Relaxed structures from a DFT study of Ni(CH2CHCH2)Cp adsorbed on Ni/Si-terminated NiSi(111)

They can include metastable forms and reference structures, such as a clean host or a free molecule. Learned potentials proposed many of the starting structures, and made any amorphous part.

A slab (C8H10Ni43Si48, net moment 0.2 μB), relaxed in rev-vdW-DF2 with the first 51 atoms held:
109
Lattice="12.2077 0 0 -3.6401 9.4845 0 0 0 27.5" pbc="T T F"
Si 10.925 0.632 6
Si 5.643 3.794 6
Si 0.36 6.955 6
Ni 10.224 2.833 6.214
Ni 4.942 5.995 6.214
Ni -0.341 9.156 6.214
Si 5.426 0.475 6.349
Si 0.144 3.637 6.349
Si 7.069 6.798 6.349
Si 1.746 1.488 6.425
Si 8.671 4.65 6.425
Si 3.389 7.811 6.425
Ni 3.874 2.291 6.56
Ni -1.409 5.453 6.56
Ni 5.516 8.614 6.56
Si 8.455 1.331 6.774
Si 3.172 4.492 6.774
Si -2.11 7.654 6.774
Ni 6.365 2.25 7.511
Ni 1.083 5.412 7.511
Ni 8.008 8.573 7.511
Ni -0.119 1.743 7.78
Ni 6.806 4.905 7.78
Ni 1.523 8.066 7.78
Si 9.998 2.662 8.517
Si 4.716 5.824 8.517
Si -0.567 8.985 8.517
Ni 2.372 1.702 8.731
Ni 9.297 4.863 8.731
Ni 4.015 8.025 8.731
Si 6.102 0.357 8.942
Si 4.499 2.505 8.866
Si 0.82 3.518 8.942
Si -0.783 5.667 8.866
Si 7.745 6.68 8.942
Si 6.142 8.828 8.866
Ni 8.229 1.16 9.077
Ni 2.947 4.321 9.077
Ni -2.336 7.483 9.077
Si 0.603 0.2 9.291
Si 7.528 3.361 9.291
Si 2.246 6.522 9.291
Ni 10.721 1.119 10.028
Ni 5.438 4.28 10.028
Ni 0.156 7.441 10.028
Ni 4.236 0.612 10.296
Ni -1.046 3.773 10.296
Ni 5.879 6.934 10.296
Si 2.147 1.531 11.033
Si 9.072 4.692 11.033
Si 3.789 7.854 11.033
Ni 6.72 0.558 11.233
Ni 1.444 3.726 11.235
Ni 8.338 6.883 11.263
Si 8.861 1.357 11.408
Si 3.583 4.54 11.405
Si -1.718 7.66 11.418
Si 5.163 2.367 11.459
Ni 7.298 3.155 11.547
Si -0.123 5.535 11.492
Si 6.806 8.707 11.454
Ni 0.378 0.01 11.58
Ni 2.023 6.332 11.571
Si -0.316 2.23 11.788
Si 6.593 5.372 11.841
Si 1.316 8.547 11.801
Ni -0.802 9.457 12.535
Ni 9.759 3.147 12.55
Ni 4.48 6.324 12.65
Ni 3.291 2.601 12.84
Ni 4.922 8.964 12.805
Ni -2.028 5.787 12.873
Si 6.548 0.261 13.63
Si 1.295 3.453 13.639
Ni 5.724 2.493 13.682
Ni 0.446 5.701 13.711
Si 8.123 6.629 13.654
Ni 7.363 8.864 13.671
Si 0.93 0.036 13.94
Si 7.828 3.202 13.876
Si 4.255 4.363 13.925
Si 2.552 6.454 13.913
Si 9.502 1.235 14.021
Ni -0.493 1.864 13.98
Si -1.089 7.569 14.037
Ni 1.102 8.211 13.999
Ni 6.423 5.056 14.107
Si 4.176 0.914 14.244
Si -1.043 4.072 14.181
Si 5.753 7.381 14.337
H 9.236 4.21 15.694
H 4.197 5.608 16.032
C 5.158 7.569 16.152
H 4.241 8.19 16.159
H 9.23 6.798 16.459
C 8.729 4.598 16.576
C 4.902 6.18 16.646
H 5.932 8.089 16.739
Ni 6.71 5.196 16.778
C 8.777 5.972 17.003
H 7.971 2.73 17.57
C 8.115 3.807 17.594
C 5.11 5.668 17.924
H 4.591 4.754 18.226
C 8.127 6.038 18.243
C 7.698 4.701 18.605
H 5.457 6.309 18.737
H 7.95 6.939 18.827
H 7.175 4.433 19.519

A slab (C8H10Ni43Si48), relaxed in rev-vdW-DF2 with the first 51 atoms held:
109
Lattice="12.2077 0 0 -3.6401 9.4845 0 0 0 27.5" pbc="T T F"
Si 10.925 0.632 6
Si 5.643 3.794 6
Si 0.36 6.955 6
Ni 10.224 2.833 6.214
Ni 4.942 5.995 6.214
Ni -0.341 9.156 6.214
Si 5.426 0.475 6.349
Si 0.144 3.637 6.349
Si 7.069 6.798 6.349
Si 1.746 1.488 6.425
Si 8.671 4.65 6.425
Si 3.389 7.811 6.425
Ni 3.874 2.291 6.56
Ni -1.409 5.453 6.56
Ni 5.516 8.614 6.56
Si 8.455 1.331 6.774
Si 3.172 4.492 6.774
Si -2.11 7.654 6.774
Ni 6.365 2.25 7.511
Ni 1.083 5.412 7.511
Ni 8.008 8.573 7.511
Ni -0.119 1.743 7.78
Ni 6.806 4.905 7.78
Ni 1.523 8.066 7.78
Si 9.998 2.662 8.517
Si 4.716 5.824 8.517
Si -0.567 8.985 8.517
Ni 2.372 1.702 8.731
Ni 9.297 4.863 8.731
Ni 4.015 8.025 8.731
Si 6.102 0.357 8.942
Si 4.499 2.505 8.866
Si 0.82 3.518 8.942
Si -0.783 5.667 8.866
Si 7.745 6.68 8.942
Si 6.142 8.828 8.866
Ni 8.229 1.16 9.077
Ni 2.947 4.321 9.077
Ni -2.336 7.483 9.077
Si 0.603 0.2 9.291
Si 7.528 3.361 9.291
Si 2.246 6.522 9.291
Ni 10.721 1.119 10.028
Ni 5.438 4.28 10.028
Ni 0.156 7.441 10.028
Ni 4.236 0.612 10.296
Ni -1.046 3.773 10.296
Ni 5.879 6.934 10.296
Si 2.147 1.531 11.033
Si 9.072 4.692 11.033
Si 3.789 7.854 11.033
Ni 1.445 3.717 11.224
Ni 8.366 6.881 11.222
Ni 6.692 0.572 11.284
Si 8.852 1.334 11.417
Si 5.147 2.393 11.42
Si 3.581 4.517 11.429
Si -1.698 7.681 11.429
Si -0.119 5.524 11.49
Ni 2.017 6.309 11.528
Si 6.809 8.693 11.5
Ni 0.386 0.009 11.575
Ni 7.311 3.169 11.557
Si -0.312 2.226 11.799
Si 6.602 5.389 11.799
Si 1.308 8.53 11.776
Ni 9.784 3.138 12.525
Ni 2.822 0.001 12.62
Ni 4.45 6.266 12.645
Ni 3.293 2.669 12.833
Ni -2.003 5.77 12.859
Ni 4.907 8.943 12.868
Ni 5.774 2.501 13.578
Si 1.289 3.474 13.637
Si 8.202 6.636 13.623
Si 6.487 0.251 13.668
Ni 0.437 5.703 13.718
Ni 7.356 8.875 13.723
Si 2.52 6.522 13.803
Si 0.908 0.101 13.939
Si 7.885 3.227 13.902
Si 9.49 1.258 14.028
Ni -0.513 1.895 13.997
Ni 6.431 5.023 13.984
Si -1.111 7.558 14.018
Ni 1.062 8.239 13.957
Si 5.866 7.242 14.23
Si 4.131 1.054 14.28
Si -1.085 4.083 14.255
Si 4.25 4.243 14.314
C 3.602 1.146 16.113
H 2.497 1.196 16.11
H 6.082 2.564 16.092
H 3.792 6.987 16.074
H 3.848 0.155 16.548
H 1.52 5.535 16.48
Ni 4.07 4.206 16.619
C 3.643 6.228 16.843
C 4.163 2.196 17.032
C 5.441 2.771 16.952
C 2.428 5.479 17.076
H 5.969 3.084 17.856
C 4.58 5.901 17.862
H 3.703 2.162 18.027
H 5.585 6.302 17.957
C 2.639 4.681 18.219
H 1.932 3.971 18.639
C 3.969 4.925 18.693
H 4.442 4.42 19.533

A slab (C8H10Ni43Si48, net moment 0.2 μB), relaxed in rev-vdW-DF2 with the first 51 atoms held:
109
Lattice="12.2077 0 0 -3.6401 9.4845 0 0 0 27.5" pbc="T T F"
Si 10.925 0.632 6
Si 5.643 3.794 6
Si 0.36 6.955 6
Ni 10.224 2.833 6.214
Ni 4.942 5.995 6.214
Ni -0.341 9.156 6.214
Si 5.426 0.475 6.349
Si 0.144 3.637 6.349
Si 7.069 6.798 6.349
Si 1.746 1.488 6.425
Si 8.671 4.65 6.425
Si 3.389 7.811 6.425
Ni 3.874 2.291 6.56
Ni -1.409 5.453 6.56
Ni 5.516 8.614 6.56
Si 8.455 1.331 6.774
Si 3.172 4.492 6.774
Si -2.11 7.654 6.774
Ni 6.365 2.25 7.511
Ni 1.083 5.412 7.511
Ni 8.008 8.573 7.511
Ni -0.119 1.743 7.78
Ni 6.806 4.905 7.78
Ni 1.523 8.066 7.78
Si 9.998 2.662 8.517
Si 4.716 5.824 8.517
Si -0.567 8.985 8.517
Ni 2.372 1.702 8.731
Ni 9.297 4.863 8.731
Ni 4.015 8.025 8.731
Si 6.102 0.357 8.942
Si 4.499 2.505 8.866
Si 0.82 3.518 8.942
Si -0.783 5.667 8.866
Si 7.745 6.68 8.942
Si 6.142 8.828 8.866
Ni 8.229 1.16 9.077
Ni 2.947 4.321 9.077
Ni -2.336 7.483 9.077
Si 0.603 0.2 9.291
Si 7.528 3.361 9.291
Si 2.246 6.522 9.291
Ni 10.721 1.119 10.028
Ni 5.438 4.28 10.028
Ni 0.156 7.441 10.028
Ni 4.236 0.612 10.296
Ni -1.046 3.773 10.296
Ni 5.879 6.934 10.296
Si 2.147 1.531 11.033
Si 9.072 4.692 11.033
Si 3.789 7.854 11.033
Ni 6.727 0.565 11.235
Ni 8.363 6.88 11.233
Ni 1.413 3.721 11.264
Si 8.865 1.379 11.405
Si 3.564 4.498 11.418
Si -1.704 7.679 11.408
Si 5.159 2.373 11.493
Si -0.119 5.545 11.454
Si 6.805 8.69 11.459
Ni -3.267 9.477 11.546
Ni 7.305 3.17 11.57
Ni 2.02 6.333 11.581
Si -0.332 2.21 11.842
Si 6.598 5.385 11.801
Si 1.327 8.553 11.789
Ni 4.48 6.295 12.536
Ni -0.806 9.47 12.55
Ni 9.762 3.163 12.651
Ni -2.003 5.802 12.806
Ni 4.933 8.924 12.84
Ni 3.254 2.625 12.873
Si 6.577 0.292 13.638
Si 8.19 6.583 13.63
Ni 5.728 2.539 13.712
Si 1.198 3.468 13.654
Ni 0.437 5.702 13.671
Ni 7.366 8.815 13.682
Si 0.903 0.04 13.873
Si 9.537 1.201 13.925
Si 7.833 3.293 13.912
Si 2.572 6.359 13.941
Si 4.192 4.407 14.039
Ni 6.384 5.05 13.999
Si -1.063 7.557 14.022
Ni 1.149 8.187 13.98
Ni -0.503 1.894 14.107
Si 4.238 0.911 14.183
Si 5.819 7.238 14.243
Si -1.172 4.219 14.339
H 2.299 1.074 15.688
H 9.461 2.457 16.023
C 10.44 4.407 16.154
H 9.528 5.036 16.161
H 2.271 3.643 16.51
C 1.784 1.439 16.575
C 10.168 3.019 16.643
H -0.99 4.918 16.744
Ni -0.24 2.02 16.781
C 1.821 2.802 17.034
H -2.61 9.028 17.522
C 1.168 0.62 17.573
C 10.363 2.498 17.919
H 9.833 1.588 18.212
C 1.163 2.835 18.271
C 0.741 1.488 18.601
H 10.712 3.131 18.738
H 0.977 3.721 18.875
H 0.213 1.197 19.506

A slab (C8H10Ni43Si48, net moment 1 μB), relaxed in rev-vdW-DF2 with the first 51 atoms held:
109
Lattice="12.2077 0 0 -3.6401 9.4845 0 0 0 27.5" pbc="T T F"
Si 10.925 0.632 6
Si 5.643 3.794 6
Si 0.36 6.955 6
Ni 10.224 2.833 6.214
Ni 4.942 5.995 6.214
Ni -0.341 9.156 6.214
Si 5.426 0.475 6.349
Si 0.144 3.637 6.349
Si 7.069 6.798 6.349
Si 1.746 1.488 6.425
Si 8.671 4.65 6.425
Si 3.389 7.811 6.425
Ni 3.874 2.291 6.56
Ni -1.409 5.453 6.56
Ni 5.516 8.614 6.56
Si 8.455 1.331 6.774
Si 3.172 4.492 6.774
Si -2.11 7.654 6.774
Ni 6.365 2.25 7.511
Ni 1.083 5.412 7.511
Ni 8.008 8.573 7.511
Ni -0.119 1.743 7.78
Ni 6.806 4.905 7.78
Ni 1.523 8.066 7.78
Si 9.998 2.662 8.517
Si 4.716 5.824 8.517
Si -0.567 8.985 8.517
Ni 2.372 1.702 8.731
Ni 9.297 4.863 8.731
Ni 4.015 8.025 8.731
Si 6.102 0.357 8.942
Si 4.499 2.505 8.866
Si 0.82 3.518 8.942
Si -0.783 5.667 8.866
Si 7.745 6.68 8.942
Si 6.142 8.828 8.866
Ni 8.229 1.16 9.077
Ni 2.947 4.321 9.077
Ni -2.336 7.483 9.077
Si 0.603 0.2 9.291
Si 7.528 3.361 9.291
Si 2.246 6.522 9.291
Ni 10.721 1.119 10.028
Ni 5.438 4.28 10.028
Ni 0.156 7.441 10.028
Ni 4.236 0.612 10.296
Ni -1.046 3.773 10.296
Ni 5.879 6.934 10.296
Si 2.147 1.531 11.033
Si 9.072 4.692 11.033
Si 3.789 7.854 11.033
Ni 6.723 0.553 11.221
Ni 1.442 3.72 11.226
Ni 8.349 6.886 11.257
Si 8.856 1.356 11.403
Si 3.582 4.516 11.429
Si -1.71 7.664 11.417
Si 5.168 2.366 11.49
Si -0.117 5.528 11.502
Si 6.809 8.703 11.46
Ni 0.38 0.009 11.576
Ni 7.302 3.171 11.577
Ni 2.026 6.33 11.576
Si -0.317 2.23 11.794
Si 6.6 5.383 11.772
Si 1.318 8.546 11.797
Ni 9.767 3.141 12.544
Ni -0.803 9.461 12.546
Ni 4.476 6.31 12.609
Ni 4.926 8.948 12.822
Ni 3.282 2.61 12.858
Ni -2.017 5.783 12.868
Si 6.554 0.282 13.613
Si 1.268 3.464 13.63
Ni 5.728 2.514 13.717
Ni 0.429 5.696 13.728
Si 8.144 6.617 13.657
Ni 7.36 8.853 13.675
Si 0.922 0.046 13.937
Si 7.864 3.195 13.933
Ni 6.426 5.01 13.942
Si 2.557 6.4 13.94
Si 9.502 1.219 14.014
Ni -0.502 1.871 13.985
Si 4.217 4.384 14.013
Si -1.085 7.569 14.031
Ni 1.119 8.2 13.991
Si 4.194 0.914 14.249
Si -1.093 4.075 14.248
Si 5.779 7.298 14.301
H 3.561 8.709 16.089
C 5.31 7.374 16.185
H 4.72 6.465 16.39
C 4.556 8.622 16.545
H 6.261 7.293 16.737
H 8.353 1.292 16.903
C 8.831 0.315 17.014
H 9.92 0.339 17.141
Ni 4.334 8.794 18.486
H 5.232 0.116 18.624
H 2.144 6.963 18.879
C 2.39 9.17 19.224
C 2.686 7.778 19.351
C 6.987 0.42 20.004
H 7.03 1.501 20.103
C 3.833 7.656 20.184
H 4.324 6.726 20.461
C 4.237 8.973 20.596
H 5.079 9.209 21.241

A slab (C8H10Ni43Si48, net moment 1 μB), relaxed in rev-vdW-DF2 with the first 51 atoms held:
109
Lattice="12.2077 0 0 -3.6401 9.4845 0 0 0 27.5" pbc="T T F"
Si 10.925 0.632 6
Si 5.643 3.794 6
Si 0.36 6.955 6
Ni 10.224 2.833 6.214
Ni 4.942 5.995 6.214
Ni -0.341 9.156 6.214
Si 5.426 0.475 6.349
Si 0.144 3.637 6.349
Si 7.069 6.798 6.349
Si 1.746 1.488 6.425
Si 8.671 4.65 6.425
Si 3.389 7.811 6.425
Ni 3.874 2.291 6.56
Ni -1.409 5.453 6.56
Ni 5.516 8.614 6.56
Si 8.455 1.331 6.774
Si 3.172 4.492 6.774
Si -2.11 7.654 6.774
Ni 6.365 2.25 7.511
Ni 1.083 5.412 7.511
Ni 8.008 8.573 7.511
Ni -0.119 1.743 7.78
Ni 6.806 4.905 7.78
Ni 1.523 8.066 7.78
Si 9.998 2.662 8.517
Si 4.716 5.824 8.517
Si -0.567 8.985 8.517
Ni 2.372 1.702 8.731
Ni 9.297 4.863 8.731
Ni 4.015 8.025 8.731
Si 6.102 0.357 8.942
Si 4.499 2.505 8.866
Si 0.82 3.518 8.942
Si -0.783 5.667 8.866
Si 7.745 6.68 8.942
Si 6.142 8.828 8.866
Ni 8.229 1.16 9.077
Ni 2.947 4.321 9.077
Ni -2.336 7.483 9.077
Si 0.603 0.2 9.291
Si 7.528 3.361 9.291
Si 2.246 6.522 9.291
Ni 10.721 1.119 10.028
Ni 5.438 4.28 10.028
Ni 0.156 7.441 10.028
Ni 4.236 0.612 10.296
Ni -1.046 3.773 10.296
Ni 5.879 6.934 10.296
Si 2.147 1.531 11.033
Si 9.072 4.692 11.033
Si 3.789 7.854 11.033
Ni 6.724 0.559 11.225
Ni 8.365 6.877 11.224
Ni 1.424 3.725 11.258
Si 8.864 1.354 11.428
Si 3.572 4.502 11.417
Si -1.71 7.679 11.403
Si 5.165 2.366 11.503
Si -0.116 5.541 11.459
Si 6.81 8.69 11.489
Ni 0.377 0.01 11.576
Ni 7.308 3.168 11.576
Ni 2.022 6.332 11.576
Si -0.325 2.221 11.771
Si 6.6 5.385 11.798
Si 1.326 8.553 11.794
Ni 4.479 6.299 12.545
Ni -0.798 9.464 12.544
Ni 9.759 3.148 12.609
Ni -1.999 5.787 12.822
Ni 3.265 2.621 12.868
Ni 4.924 8.934 12.858
Si 6.551 0.302 13.629
Si 8.198 6.601 13.619
Ni 5.712 2.534 13.728
Si 1.216 3.455 13.657
Ni 0.435 5.69 13.673
Ni 7.372 8.835 13.716
Si 0.939 0.034 13.932
Ni -0.5 1.847 13.94
Si 7.84 3.239 13.94
Si 2.564 6.368 13.937
Si 9.5 1.222 14.013
Si 4.197 4.407 14.032
Ni 6.401 5.038 13.991
Si -1.063 7.542 14.013
Ni 1.141 8.194 13.985
Si 4.19 0.913 14.249
Si 5.838 7.237 14.244
Si -1.15 4.138 14.302
C -1.605 4.208 16.183
H 8.88 5.58 16.16
H 9.991 3.314 16.389
C 9.891 5.468 16.58
H -0.653 4.095 16.728
H -2.127 7.623 16.898
C -1.648 6.643 17.01
H -0.558 6.665 17.107
Ni 9.679 5.729 18.522
H 10.029 3.025 19.417
H 7.566 4.121 19.638
C 9.801 4.027 19.774
C 8.509 4.603 19.882
H -0.366 4.876 20.198
C -1.445 5.01 20.187
C 8.671 5.946 20.364
H 7.868 6.66 20.529
C -2.149 6.191 20.566
H -1.706 7.114 20.928
